Relaxed structures from a DFT study of these cases:
- a 2-atom Sb cluster on bare tetragonal W2N(001), of the β-Mo2N type
- a single Sb adatom on bare tetragonal W2N(001), of the β-Mo2N type
- a 3-atom Sb cluster on bare tetragonal W2N(001), of the β-Mo2N type
- a 4-atom Sb cluster on bare tetragonal W2N(001), of the β-Mo2N type
- a 5-atom Sb cluster on bare tetragonal W2N(001), of the β-Mo2N type
- a 6-atom Sb cluster on bare tetragonal W2N(001), of the β-Mo2N type

They can include metastable forms and reference structures, such as a clean host or a free molecule. Learned potentials proposed many of the starting structures, and made any amorphous part.

A slab (N32Sb3W64, net moment 0.1 μB), relaxed in r2SCAN+rVV10 with the first 48 atoms held:
99
Lattice="12.1025 0 0 0 12.1025 0 0 0 24.8" pbc="T T F"
W 3.026 0 2
W 9.077 0 2
W 0 3.026 2
W 6.051 3.026 2
W 3.026 6.051 2
W 9.077 6.051 2
W 0 9.077 2
W 6.051 9.077 2
N 4.538 1.513 2.143
N 10.59 1.513 2.143
N 1.513 4.538 2.143
N 7.564 4.538 2.143
N 4.538 7.564 2.143
N 10.59 7.564 2.143
N 1.513 10.59 2.143
N 7.564 10.59 2.143
W 0 0 2.286
W 6.051 0 2.286
W 3.026 3.026 2.286
W 9.077 3.026 2.286
W 0 6.051 2.286
W 6.051 6.051 2.286
W 3.026 9.077 2.286
W 9.077 9.077 2.286
W 1.513 1.513 3.96
W 7.564 1.513 3.96
W 4.538 4.538 3.96
W 10.59 4.538 3.96
W 1.513 7.564 3.96
W 7.564 7.564 3.96
W 4.538 10.59 3.96
W 10.59 10.59 3.96
N 3.026 0 4.103
N 9.077 0 4.103
N 0 3.026 4.103
N 6.051 3.026 4.103
N 3.026 6.051 4.103
N 9.077 6.051 4.103
N 0 9.077 4.103
N 6.051 9.077 4.103
W 4.538 1.513 4.246
W 10.59 1.513 4.246
W 1.513 4.538 4.246
W 7.564 4.538 4.246
W 4.538 7.564 4.246
W 10.59 7.564 4.246
W 1.513 10.59 4.246
W 7.564 10.59 4.246
W 3.012 3.043 5.984
W 3.038 9.078 5.978
N 1.541 1.525 6.08
N 7.559 1.503 6.077
W 9.08 3.024 6.087
N 4.533 4.524 6.081
N 10.582 4.535 6.079
N 1.524 7.569 6.091
N 7.568 7.569 6.07
W 9.075 9.088 6.121
N 4.545 10.568 6.064
N 10.602 10.601 6.076
W 12.095 0.024 6.155
W 6.046 6.037 6.151
W 12.089 6.054 6.168
W 6.062 12.086 6.156
W 12.075 2.973 6.299
W 9.066 6.05 6.339
W 12.094 9.039 6.345
W 6.085 9.114 6.334
W 3.03 12.096 6.317
W 9.049 12.07 6.336
W 6.076 3.064 6.351
W 3.068 6.089 6.358
W 4.502 1.533 7.932
W 1.566 10.592 7.932
W 10.554 1.572 8.017
N 3.041 2.932 8.048
W 1.569 4.451 8.043
W 7.593 4.517 7.977
W 4.47 7.619 8.014
W 10.543 7.587 7.972
W 7.591 10.57 7.979
W 1.319 1.388 8.112
W 7.521 1.487 8.08
W 10.744 4.511 8.12
W 7.546 7.543 8.068
N 3.028 9.152 8.052
W 10.587 10.541 8.074
W 4.587 10.725 8.071
W 4.622 4.688 8.158
W 1.476 7.433 8.168
N 9.043 3.054 8.256
N 6.098 0.017 8.411
N 6.108 6.087 8.399
N 12.041 6.109 8.376
N 9.037 9.064 8.38
N 12.014 11.985 8.375
Sb 0.045 2.989 10.043
Sb 3.133 4.692 10.497
Sb 3.062 7.503 10.466

A slab (N32Sb3W64), relaxed in RPBE with the first 48 atoms held:
99
Lattice="12.1025 0 0 0 12.1025 0 0 0 24.8" pbc="T T F"
W 3.026 0 2
W 9.077 0 2
W 0 3.026 2
W 6.051 3.026 2
W 3.026 6.051 2
W 9.077 6.051 2
W 0 9.077 2
W 6.051 9.077 2
N 4.538 1.513 2.143
N 10.59 1.513 2.143
N 1.513 4.538 2.143
N 7.564 4.538 2.143
N 4.538 7.564 2.143
N 10.59 7.564 2.143
N 1.513 10.59 2.143
N 7.564 10.59 2.143
W 0 0 2.286
W 6.051 0 2.286
W 3.026 3.026 2.286
W 9.077 3.026 2.286
W 0 6.051 2.286
W 6.051 6.051 2.286
W 3.026 9.077 2.286
W 9.077 9.077 2.286
W 1.513 1.513 3.96
W 7.564 1.513 3.96
W 4.538 4.538 3.96
W 10.59 4.538 3.96
W 1.513 7.564 3.96
W 7.564 7.564 3.96
W 4.538 10.59 3.96
W 10.59 10.59 3.96
N 3.026 0 4.103
N 9.077 0 4.103
N 0 3.026 4.103
N 6.051 3.026 4.103
N 3.026 6.051 4.103
N 9.077 6.051 4.103
N 0 9.077 4.103
N 6.051 9.077 4.103
W 4.538 1.513 4.246
W 10.59 1.513 4.246
W 1.513 4.538 4.246
W 7.564 4.538 4.246
W 4.538 7.564 4.246
W 10.59 7.564 4.246
W 1.513 10.59 4.246
W 7.564 10.59 4.246
N 1.529 1.517 6.126
N 7.562 1.511 6.136
W 3.018 3.038 6.087
N 4.535 4.53 6.124
N 10.589 4.542 6.138
N 1.512 7.557 6.112
N 7.564 7.561 6.13
W 3.015 9.068 6.124
N 4.546 10.577 6.117
N 10.598 10.597 6.135
W 12.099 0.024 6.224
W 9.085 3.035 6.205
W 6.039 6.036 6.229
W 0.002 6.06 6.242
W 9.079 9.08 6.199
W 6.053 12.1 6.214
W 6.061 3.049 6.424
W 12.083 2.992 6.37
W 3.062 6.079 6.427
W 9.071 6.051 6.413
W 0 9.061 6.413
W 6.076 9.104 6.399
W 3.03 12.094 6.386
W 9.053 12.08 6.403
W 4.519 1.516 8.05
W 10.57 1.551 8.126
W 7.581 4.535 8.092
W 4.5 7.601 8.135
W 10.564 7.575 8.085
W 1.537 10.604 8.056
W 7.579 10.579 8.078
W 1.347 1.435 8.204
W 7.532 1.489 8.172
N 3.048 2.928 8.182
W 1.55 4.476 8.161
W 10.704 4.476 8.22
W 7.566 7.558 8.162
W 10.578 10.548 8.166
W 4.579 10.682 8.155
W 4.58 4.654 8.26
W 1.538 7.489 8.255
N 3.023 9.16 8.251
N 9.033 3.043 8.431
N 6.089 0 8.534
N 6.096 6.081 8.508
N 12.059 6.112 8.455
N 9.046 9.072 8.517
N 12.029 12.013 8.49
Sb 0.077 3.008 10.223
Sb 3.076 7.441 10.639
Sb 3.149 4.609 10.697

A slab (N32Sb3W64, net moment 0.8 μB), relaxed in r2SCAN+rVV10 with the first 48 atoms held:
99
Lattice="12.1025 0 0 0 12.1025 0 0 0 24.8" pbc="T T F"
W 3.026 0 2
W 9.077 0 2
W 0 3.026 2
W 6.051 3.026 2
W 3.026 6.051 2
W 9.077 6.051 2
W 0 9.077 2
W 6.051 9.077 2
N 4.538 1.513 2.143
N 10.59 1.513 2.143
N 1.513 4.538 2.143
N 7.564 4.538 2.143
N 4.538 7.564 2.143
N 10.59 7.564 2.143
N 1.513 10.59 2.143
N 7.564 10.59 2.143
W 0 0 2.286
W 6.051 0 2.286
W 3.026 3.026 2.286
W 9.077 3.026 2.286
W 0 6.051 2.286
W 6.051 6.051 2.286
W 3.026 9.077 2.286
W 9.077 9.077 2.286
W 1.513 1.513 3.96
W 7.564 1.513 3.96
W 4.538 4.538 3.96
W 10.59 4.538 3.96
W 1.513 7.564 3.96
W 7.564 7.564 3.96
W 4.538 10.59 3.96
W 10.59 10.59 3.96
N 3.026 0 4.103
N 9.077 0 4.103
N 0 3.026 4.103
N 6.051 3.026 4.103
N 3.026 6.051 4.103
N 9.077 6.051 4.103
N 0 9.077 4.103
N 6.051 9.077 4.103
W 4.538 1.513 4.246
W 10.59 1.513 4.246
W 1.513 4.538 4.246
W 7.564 4.538 4.246
W 4.538 7.564 4.246
W 10.59 7.564 4.246
W 1.513 10.59 4.246
W 7.564 10.59 4.246
W 0.002 0.016 5.976
W 6.049 12.088 5.985
N 1.498 1.513 6.069
N 7.548 1.497 6.082
N 4.527 4.532 6.083
N 10.588 4.537 6.083
W 6.043 6.044 6.133
W 0.007 6.058 6.134
N 1.524 7.572 6.083
N 7.566 7.566 6.082
N 4.555 10.591 6.069
N 10.607 10.606 6.084
W 3.01 3.022 6.157
W 9.059 3.021 6.163
W 3.041 9.081 6.158
W 9.093 9.082 6.162
W 3.026 -0.001 6.322
W 0.025 3.05 6.339
W 6.082 3.044 6.346
W 9.075 6.05 6.342
W 3.026 6.051 6.348
W 6.027 9.054 6.339
W 12.07 9.056 6.345
W 9.077 -0.001 6.371
W 4.545 1.475 7.941
W 1.503 10.629 7.94
N 5.992 0.009 8.047
W 10.635 1.452 8.002
W 1.494 4.557 7.974
W 7.549 4.576 7.984
W 4.559 7.544 7.974
W 10.604 7.525 7.982
W 7.519 10.65 8.005
N 0.056 12.094 8.038
W 1.647 1.581 8.08
W 7.687 1.616 8.146
W 4.558 4.525 8.085
W 10.591 4.533 8.083
W 1.494 7.577 8.085
W 7.561 7.57 8.082
W 4.402 10.516 8.08
W 10.469 10.484 8.146
N 3.067 3.087 8.403
N 9.113 3.104 8.392
N 0.002 6.041 8.371
N 6.048 6.06 8.37
N 2.981 9.014 8.404
N 9.04 8.997 8.391
Sb 7.498 0.019 10.438
Sb 10.686 12.082 10.437
Sb 9.089 12.071 12.696

A slab (N32Sb3W64, net moment 0.4 μB), relaxed in RPBE with the first 48 atoms held:
99
Lattice="12.1025 0 0 0 12.1025 0 0 0 24.8" pbc="T T F"
W 3.026 0 2
W 9.077 0 2
W 0 3.026 2
W 6.051 3.026 2
W 3.026 6.051 2
W 9.077 6.051 2
W 0 9.077 2
W 6.051 9.077 2
N 4.538 1.513 2.143
N 10.59 1.513 2.143
N 1.513 4.538 2.143
N 7.564 4.538 2.143
N 4.538 7.564 2.143
N 10.59 7.564 2.143
N 1.513 10.59 2.143
N 7.564 10.59 2.143
W 0 0 2.286
W 6.051 0 2.286
W 3.026 3.026 2.286
W 9.077 3.026 2.286
W 0 6.051 2.286
W 6.051 6.051 2.286
W 3.026 9.077 2.286
W 9.077 9.077 2.286
W 1.513 1.513 3.96
W 7.564 1.513 3.96
W 4.538 4.538 3.96
W 10.59 4.538 3.96
W 1.513 7.564 3.96
W 7.564 7.564 3.96
W 4.538 10.59 3.96
W 10.59 10.59 3.96
N 3.026 0 4.103
N 9.077 0 4.103
N 0 3.026 4.103
N 6.051 3.026 4.103
N 3.026 6.051 4.103
N 9.077 6.051 4.103
N 0 9.077 4.103
N 6.051 9.077 4.103
W 4.538 1.513 4.246
W 10.59 1.513 4.246
W 1.513 4.538 4.246
W 7.564 4.538 4.246
W 4.538 7.564 4.246
W 10.59 7.564 4.246
W 1.513 10.59 4.246
W 7.564 10.59 4.246
W 12.096 0.001 6.118
N 1.505 1.516 6.122
N 7.561 1.507 6.116
N 4.533 4.535 6.143
N 10.586 4.536 6.143
N 1.519 7.568 6.143
N 7.568 7.567 6.143
N 4.547 10.586 6.122
N 10.593 10.595 6.115
W 6.057 12.101 6.114
W 3.018 3.021 6.221
W 9.06 3.009 6.238
W 6.051 6.045 6.215
W 0.001 6.058 6.215
W 3.034 9.082 6.221
W 9.095 9.095 6.238
W 3.025 -0.001 6.393
W 0.014 3.041 6.407
W 6.066 3.032 6.418
W 3.026 6.052 6.416
W 9.078 6.052 6.413
W 6.039 9.063 6.407
W 12.089 9.07 6.419
W 9.075 -0.001 6.45
W 4.528 1.497 8.065
W 10.617 1.479 8.132
W 1.502 4.549 8.08
W 7.563 4.56 8.094
W 10.59 7.544 8.095
W 4.55 7.552 8.08
W 1.522 10.604 8.066
W 7.536 10.625 8.132
N 5.987 0.013 8.222
W 1.603 1.565 8.166
W 7.631 1.565 8.245
W 4.552 4.53 8.18
W 10.599 4.548 8.177
W 1.5 7.572 8.18
W 7.556 7.556 8.176
W 4.447 10.537 8.166
W 10.523 10.543 8.245
N 0.065 12.09 8.228
N 3.044 3.072 8.525
N 9.098 3.079 8.494
N 0.005 6.049 8.505
N 6.047 6.055 8.505
N 3.008 9.03 8.526
N 9.057 9.027 8.493
Sb 7.497 0.013 10.641
Sb 10.617 0 10.634
Sb 9.068 0.009 12.96

A slab (N32Sb4W64), relaxed in PBEsol with the first 48 atoms held:
100
Lattice="12.1025 0 0 0 12.1025 0 0 0 24.8" pbc="T T F"
W 3.026 0 2
W 9.077 0 2
W 0 3.026 2
W 6.051 3.026 2
W 3.026 6.051 2
W 9.077 6.051 2
W 0 9.077 2
W 6.051 9.077 2
N 4.538 1.513 2.143
N 10.59 1.513 2.143
N 1.513 4.538 2.143
N 7.564 4.538 2.143
N 4.538 7.564 2.143
N 10.59 7.564 2.143
N 1.513 10.59 2.143
N 7.564 10.59 2.143
W 0 0 2.286
W 6.051 0 2.286
W 3.026 3.026 2.286
W 9.077 3.026 2.286
W 0 6.051 2.286
W 6.051 6.051 2.286
W 3.026 9.077 2.286
W 9.077 9.077 2.286
W 1.513 1.513 3.96
W 7.564 1.513 3.96
W 4.538 4.538 3.96
W 10.59 4.538 3.96
W 1.513 7.564 3.96
W 7.564 7.564 3.96
W 4.538 10.59 3.96
W 10.59 10.59 3.96
N 3.026 0 4.103
N 9.077 0 4.103
N 0 3.026 4.103
N 6.051 3.026 4.103
N 3.026 6.051 4.103
N 9.077 6.051 4.103
N 0 9.077 4.103
N 6.051 9.077 4.103
W 4.538 1.513 4.246
W 10.59 1.513 4.246
W 1.513 4.538 4.246
W 7.564 4.538 4.246
W 4.538 7.564 4.246
W 10.59 7.564 4.246
W 1.513 10.59 4.246
W 7.564 10.59 4.246
W 3.028 3.02 6.034
W 3.041 9.098 5.984
W 12.068 0.01 6.139
N 1.501 1.52 6.051
N 7.556 1.511 6.065
W 9.076 3.022 6.12
N 4.543 4.535 6.061
N 10.592 4.541 6.064
W 0.007 6.059 6.147
N 1.526 7.577 6.083
N 7.57 7.565 6.072
W 9.077 9.077 6.08
N 4.526 10.593 6.064
N 10.581 10.596 6.068
W 6.043 12.086 6.146
W 6.071 6.041 6.162
W 3.063 0.043 6.294
W 9.088 0.028 6.311
W 6.053 3.043 6.327
W 12.076 2.989 6.311
W 3.006 6.006 6.323
W 9.058 6.027 6.32
W 12.093 9.05 6.3
W 6.078 9.116 6.285
W 1.506 1.42 8.043
W 4.505 1.506 7.959
W 10.557 1.524 7.971
W 1.579 4.514 8.003
W 7.605 4.521 7.973
W 4.462 7.632 8.023
W 10.614 7.634 8.01
N 3.018 9.165 8.033
W 1.483 10.529 7.963
W 7.576 10.537 8.004
W 7.58 1.529 8.055
N 3.034 2.952 8.121
W 10.579 4.534 8.055
W 4.546 4.629 8.134
W 1.387 7.463 8.14
W 7.413 7.571 8.105
W 10.696 10.586 8.094
W 4.708 10.668 8.097
N 9.074 9.072 8.192
N 6.111 0.094 8.348
N 12.064 0.059 8.332
N 6.09 5.975 8.34
N 12.049 5.964 8.329
N 9.087 3.021 8.369
Sb 0.076 9.106 10.039
Sb 5.981 9.072 10.023
Sb 2.99 4.668 10.442
Sb 3.053 7.46 10.518

A slab (N32Sb4W64), relaxed in PBEsol with the first 48 atoms held:
100
Lattice="12.1025 0 0 0 12.1025 0 0 0 24.8" pbc="T T F"
W 3.026 0 2
W 9.077 0 2
W 0 3.026 2
W 6.051 3.026 2
W 3.026 6.051 2
W 9.077 6.051 2
W 0 9.077 2
W 6.051 9.077 2
N 4.538 1.513 2.143
N 10.59 1.513 2.143
N 1.513 4.538 2.143
N 7.564 4.538 2.143
N 4.538 7.564 2.143
N 10.59 7.564 2.143
N 1.513 10.59 2.143
N 7.564 10.59 2.143
W 0 0 2.286
W 6.051 0 2.286
W 3.026 3.026 2.286
W 9.077 3.026 2.286
W 0 6.051 2.286
W 6.051 6.051 2.286
W 3.026 9.077 2.286
W 9.077 9.077 2.286
W 1.513 1.513 3.96
W 7.564 1.513 3.96
W 4.538 4.538 3.96
W 10.59 4.538 3.96
W 1.513 7.564 3.96
W 7.564 7.564 3.96
W 4.538 10.59 3.96
W 10.59 10.59 3.96
N 3.026 0 4.103
N 9.077 0 4.103
N 0 3.026 4.103
N 6.051 3.026 4.103
N 3.026 6.051 4.103
N 9.077 6.051 4.103
N 0 9.077 4.103
N 6.051 9.077 4.103
W 4.538 1.513 4.246
W 10.59 1.513 4.246
W 1.513 4.538 4.246
W 7.564 4.538 4.246
W 4.538 7.564 4.246
W 10.59 7.564 4.246
W 1.513 10.59 4.246
W 7.564 10.59 4.246
W 0.008 6.078 6.016
W 12.096 12.092 6.027
W 6.039 0.004 6.127
N 1.511 1.498 6.056
N 7.567 1.517 6.074
N 4.542 4.536 6.071
N 10.605 4.549 6.09
W 6.062 6.066 6.123
N 1.52 7.56 6.058
N 7.558 7.571 6.069
W 3.014 9.071 6.143
W 9.052 9.085 6.134
N 4.529 10.592 6.07
N 10.581 10.587 6.052
W 3.027 3.007 6.151
W 9.08 3.037 6.16
W 3.033 0.022 6.331
W 0.017 3.009 6.333
W 6.027 3.003 6.319
W 9.074 6.033 6.297
W 3.057 6.077 6.319
W 0.037 9.11 6.298
W 6.038 9.091 6.317
W 9.061 12.081 6.315
W 4.57 1.515 7.981
W 10.644 1.484 7.993
W 1.464 4.574 7.986
W 7.581 4.603 8.019
W 10.558 7.515 7.974
W 4.55 7.559 7.97
W 10.572 10.504 8.05
W 1.489 10.588 7.958
W 7.538 10.608 7.965
W 7.548 1.494 8.066
W 1.566 1.603 8.121
W 10.462 4.448 8.143
W 4.52 4.524 8.063
N 0.007 6.12 8.075
W 7.628 7.525 8.096
W 1.578 7.664 8.061
W 4.542 10.588 8.064
N 0.023 12.047 8.1
N 9.01 2.946 8.337
N 5.998 6.067 8.293
N 9.024 9.126 8.313
N 3.071 3.034 8.351
N 3.067 9.112 8.372
N 6.035 12.098 8.356
Sb 9.119 6.103 10.031
Sb 12.082 1.487 10.438
Sb 0.132 4.503 10.444
Sb 0.016 3.015 12.729

A slab (N32Sb4W64), relaxed in PBEsol with the first 48 atoms held:
100
Lattice="12.1025 0 0 0 12.1025 0 0 0 24.8" pbc="T T F"
W 3.026 0 2
W 9.077 0 2
W 0 3.026 2
W 6.051 3.026 2
W 3.026 6.051 2
W 9.077 6.051 2
W 0 9.077 2
W 6.051 9.077 2
N 4.538 1.513 2.143
N 10.59 1.513 2.143
N 1.513 4.538 2.143
N 7.564 4.538 2.143
N 4.538 7.564 2.143
N 10.59 7.564 2.143
N 1.513 10.59 2.143
N 7.564 10.59 2.143
W 0 0 2.286
W 6.051 0 2.286
W 3.026 3.026 2.286
W 9.077 3.026 2.286
W 0 6.051 2.286
W 6.051 6.051 2.286
W 3.026 9.077 2.286
W 9.077 9.077 2.286
W 1.513 1.513 3.96
W 7.564 1.513 3.96
W 4.538 4.538 3.96
W 10.59 4.538 3.96
W 1.513 7.564 3.96
W 7.564 7.564 3.96
W 4.538 10.59 3.96
W 10.59 10.59 3.96
N 3.026 0 4.103
N 9.077 0 4.103
N 0 3.026 4.103
N 6.051 3.026 4.103
N 3.026 6.051 4.103
N 9.077 6.051 4.103
N 0 9.077 4.103
N 6.051 9.077 4.103
W 4.538 1.513 4.246
W 10.59 1.513 4.246
W 1.513 4.538 4.246
W 7.564 4.538 4.246
W 4.538 7.564 4.246
W 10.59 7.564 4.246
W 1.513 10.59 4.246
W 7.564 10.59 4.246
W 6.077 0 6.149
W 12.094 0.009 6.067
N 1.505 1.507 6.062
N 7.572 1.519 6.063
W 2.999 3.025 6.148
W 9.087 3.015 6.067
N 4.524 4.542 6.073
N 10.584 4.531 6.063
W 0 6.025 6.149
W 6.039 6.063 6.132
N 1.516 7.549 6.073
N 7.56 7.579 6.073
W 3.038 9.064 6.132
W 9.078 9.104 6.147
N 4.553 10.587 6.073
N 10.595 10.597 6.062
W 3.032 0 6.315
W 6.044 3.026 6.315
W 0.046 3.073 6.287
W 3.039 6.065 6.329
W 9.077 6.059 6.315
W 0 9.071 6.315
W 6.037 9.063 6.329
W 9.03 12.057 6.287
W 4.537 1.514 7.972
W 10.589 1.514 8.005
W 1.489 4.514 8.023
W 7.567 4.536 7.951
W 4.538 7.564 7.968
W 10.588 7.566 7.972
W 1.511 10.591 7.952
W 7.589 10.614 8.023
W 7.528 1.417 8.095
W 1.542 1.61 8.096
W 4.597 4.537 8.064
W 10.687 4.576 8.095
W 7.565 7.506 8.064
W 1.509 7.624 8.065
W 4.48 10.594 8.065
W 10.492 10.561 8.095
N 9.019 3.084 8.154
N 0.059 12.044 8.154
N 3.096 3.056 8.32
N 0.03 6.125 8.322
N 9.047 9.006 8.32
N 5.978 12.073 8.323
N 6.037 6.065 8.361
N 3.041 9.063 8.362
Sb 9.149 0.074 9.971
Sb 12.029 2.954 9.97
Sb 9.696 0.555 12.737
Sb 11.55 2.405 12.737

A slab (N32Sb4W64, net moment 0.4 μB), relaxed in r2SCAN+rVV10 with the first 48 atoms held:
100
Lattice="12.1025 0 0 0 12.1025 0 0 0 24.8" pbc="T T F"
W 3.026 0 2
W 9.077 0 2
W 0 3.026 2
W 6.051 3.026 2
W 3.026 6.051 2
W 9.077 6.051 2
W 0 9.077 2
W 6.051 9.077 2
N 4.538 1.513 2.143
N 10.59 1.513 2.143
N 1.513 4.538 2.143
N 7.564 4.538 2.143
N 4.538 7.564 2.143
N 10.59 7.564 2.143
N 1.513 10.59 2.143
N 7.564 10.59 2.143
W 0 0 2.286
W 6.051 0 2.286
W 3.026 3.026 2.286
W 9.077 3.026 2.286
W 0 6.051 2.286
W 6.051 6.051 2.286
W 3.026 9.077 2.286
W 9.077 9.077 2.286
W 1.513 1.513 3.96
W 7.564 1.513 3.96
W 4.538 4.538 3.96
W 10.59 4.538 3.96
W 1.513 7.564 3.96
W 7.564 7.564 3.96
W 4.538 10.59 3.96
W 10.59 10.59 3.96
N 3.026 0 4.103
N 9.077 0 4.103
N 0 3.026 4.103
N 6.051 3.026 4.103
N 3.026 6.051 4.103
N 9.077 6.051 4.103
N 0 9.077 4.103
N 6.051 9.077 4.103
W 4.538 1.513 4.246
W 10.59 1.513 4.246
W 1.513 4.538 4.246
W 7.564 4.538 4.246
W 4.538 7.564 4.246
W 10.59 7.564 4.246
W 1.513 10.59 4.246
W 7.564 10.59 4.246
W 3.017 3.012 5.98
W 3.04 9.09 5.96
W 9.077 9.081 6.038
N 1.501 1.519 6.058
N 7.549 1.51 6.072
W 9.076 3.025 6.122
N 4.536 4.527 6.083
N 10.594 4.54 6.07
N 1.53 7.579 6.098
N 7.578 7.567 6.08
N 4.516 10.582 6.076
N 10.577 10.594 6.079
W 12.069 0.014 6.152
W 6.077 6.048 6.173
W 0.007 6.061 6.154
W 6.045 12.084 6.155
W 3.072 0.044 6.309
W 9.094 0.041 6.324
W 12.078 2.993 6.329
W 6.057 3.055 6.347
W 9.059 6.025 6.339
W 12.088 9.049 6.315
W 6.087 9.129 6.297
W 3.01 5.999 6.35
W 4.489 1.511 7.954
W 10.552 1.534 7.974
W 1.598 4.502 8.006
W 7.611 4.516 7.978
W 4.455 7.647 8.038
W 10.611 7.655 8.01
N 3.022 9.166 8.02
W 1.494 10.516 7.97
W 7.591 10.524 8.009
W 1.509 1.398 8.058
W 7.59 1.532 8.068
N 3.032 2.958 8.061
W 10.584 4.544 8.068
W 7.38 7.552 8.119
W 10.724 10.617 8.111
W 4.742 10.695 8.113
W 4.566 4.652 8.163
W 1.361 7.444 8.16
N 9.08 9.075 8.151
N 6.13 0.122 8.377
N 12.068 0.072 8.368
N 9.092 3.03 8.398
N 6.09 5.971 8.388
N 12.037 5.953 8.365
Sb 6.022 9.095 10.042
Sb 0.058 9.119 10.059
Sb 3.007 4.557 10.478
Sb 3.05 7.361 10.517

A slab (N32Sb4W64), relaxed in RPBE with the first 48 atoms held:
100
Lattice="12.1025 0 0 0 12.1025 0 0 0 24.8" pbc="T T F"
W 3.026 0 2
W 9.077 0 2
W 0 3.026 2
W 6.051 3.026 2
W 3.026 6.051 2
W 9.077 6.051 2
W 0 9.077 2
W 6.051 9.077 2
N 4.538 1.513 2.143
N 10.59 1.513 2.143
N 1.513 4.538 2.143
N 7.564 4.538 2.143
N 4.538 7.564 2.143
N 10.59 7.564 2.143
N 1.513 10.59 2.143
N 7.564 10.59 2.143
W 0 0 2.286
W 6.051 0 2.286
W 3.026 3.026 2.286
W 9.077 3.026 2.286
W 0 6.051 2.286
W 6.051 6.051 2.286
W 3.026 9.077 2.286
W 9.077 9.077 2.286
W 1.513 1.513 3.96
W 7.564 1.513 3.96
W 4.538 4.538 3.96
W 10.59 4.538 3.96
W 1.513 7.564 3.96
W 7.564 7.564 3.96
W 4.538 10.59 3.96
W 10.59 10.59 3.96
N 3.026 0 4.103
N 9.077 0 4.103
N 0 3.026 4.103
N 6.051 3.026 4.103
N 3.026 6.051 4.103
N 9.077 6.051 4.103
N 0 9.077 4.103
N 6.051 9.077 4.103
W 4.538 1.513 4.246
W 10.59 1.513 4.246
W 1.513 4.538 4.246
W 7.564 4.538 4.246
W 4.538 7.564 4.246
W 10.59 7.564 4.246
W 1.513 10.59 4.246
W 7.564 10.59 4.246
N 1.5 1.516 6.11
N 7.553 1.514 6.127
W 3.031 3.027 6.114
N 4.543 4.538 6.112
N 10.595 4.546 6.129
N 1.529 7.576 6.15
N 7.568 7.56 6.134
W 3.039 9.095 6.066
N 4.528 10.593 6.121
N 10.583 10.591 6.132
W 9.072 3.029 6.193
W 6.057 6.046 6.244
W 0.012 6.064 6.239
W 9.08 9.074 6.163
W 6.044 12.083 6.22
W 12.078 12.101 6.215
W 3.058 0.042 6.372
W 9.082 0.026 6.391
W 6.049 3.041 6.416
W 12.082 3 6.394
W 3.006 6.007 6.413
W 9.058 6.028 6.407
W 6.079 9.113 6.363
W 12.095 9.057 6.391
W 1.502 1.435 8.142
W 4.508 1.494 8.065
W 10.559 1.529 8.073
W 1.576 4.513 8.132
W 7.602 4.528 8.084
W 4.473 7.626 8.149
W 10.621 7.633 8.132
W 1.48 10.535 8.085
W 7.575 10.547 8.116
W 7.588 1.531 8.157
N 3.04 2.948 8.246
W 10.571 4.532 8.161
W 7.414 7.587 8.213
N 3.014 9.162 8.154
W 10.694 10.594 8.206
W 4.706 10.654 8.202
W 4.521 4.619 8.251
W 1.399 7.479 8.259
N 9.074 9.073 8.323
N 6.113 0.095 8.491
N 12.064 0.073 8.476
N 9.085 3.024 8.532
N 6.084 5.975 8.473
N 12.05 5.96 8.477
Sb 0.058 9.115 10.235
Sb 5.984 9.08 10.219
Sb 3.003 4.579 10.659
Sb 3.061 7.408 10.711

A slab (N32Sb4W64, net moment 0.1 μB), relaxed in r2SCAN+rVV10 with the first 48 atoms held:
100
Lattice="12.1025 0 0 0 12.1025 0 0 0 24.8" pbc="T T F"
W 3.026 0 2
W 9.077 0 2
W 0 3.026 2
W 6.051 3.026 2
W 3.026 6.051 2
W 9.077 6.051 2
W 0 9.077 2
W 6.051 9.077 2
N 4.538 1.513 2.143
N 10.59 1.513 2.143
N 1.513 4.538 2.143
N 7.564 4.538 2.143
N 4.538 7.564 2.143
N 10.59 7.564 2.143
N 1.513 10.59 2.143
N 7.564 10.59 2.143
W 0 0 2.286
W 6.051 0 2.286
W 3.026 3.026 2.286
W 9.077 3.026 2.286
W 0 6.051 2.286
W 6.051 6.051 2.286
W 3.026 9.077 2.286
W 9.077 9.077 2.286
W 1.513 1.513 3.96
W 7.564 1.513 3.96
W 4.538 4.538 3.96
W 10.59 4.538 3.96
W 1.513 7.564 3.96
W 7.564 7.564 3.96
W 4.538 10.59 3.96
W 10.59 10.59 3.96
N 3.026 0 4.103
N 9.077 0 4.103
N 0 3.026 4.103
N 6.051 3.026 4.103
N 3.026 6.051 4.103
N 9.077 6.051 4.103
N 0 9.077 4.103
N 6.051 9.077 4.103
W 4.538 1.513 4.246
W 10.59 1.513 4.246
W 1.513 4.538 4.246
W 7.564 4.538 4.246
W 4.538 7.564 4.246
W 10.59 7.564 4.246
W 1.513 10.59 4.246
W 7.564 10.59 4.246
W 12.089 0.012 6.035
W 9.089 3.012 6.036
N 1.499 1.498 6.073
N 7.576 1.525 6.072
N 4.518 4.539 6.082
N 10.575 4.524 6.073
W 6.036 6.068 6.142
N 1.513 7.543 6.082
N 7.562 7.583 6.082
W 3.042 9.062 6.142
N 4.558 10.588 6.082
N 10.602 10.601 6.072
W 6.082 0 6.159
W 2.995 3.026 6.16
W 0 6.02 6.159
W 9.077 9.107 6.159
W 3.031 0.001 6.329
W 6.046 3.026 6.328
W 0.062 3.088 6.306
W 9.078 6.057 6.329
W 0.001 9.073 6.328
W 9.013 12.039 6.306
W 3.046 6.072 6.353
W 6.031 9.057 6.353
W 7.581 4.521 7.949
W 1.495 10.607 7.949
W 4.539 1.512 7.978
W 10.591 1.513 7.999
W 1.489 4.515 8.034
W 4.538 7.564 7.977
W 10.59 7.564 7.978
W 7.588 10.614 8.034
W 7.499 1.385 8.111
W 1.582 1.645 8.112
N 9.027 3.077 8.117
W 4.623 4.533 8.08
W 10.722 4.607 8.111
W 7.572 7.481 8.08
W 1.508 7.649 8.08
W 10.461 10.524 8.111
W 4.456 10.598 8.08
N 0.051 12.053 8.117
N 3.125 3.078 8.357
N 6.042 6.062 8.396
N 0.053 6.151 8.357
N 9.027 8.98 8.356
N 3.037 9.068 8.396
N 5.955 12.052 8.357
Sb 9.161 0.083 9.993
Sb 12.02 2.943 9.992
Sb 9.67 0.584 12.762
Sb 11.53 2.43 12.763
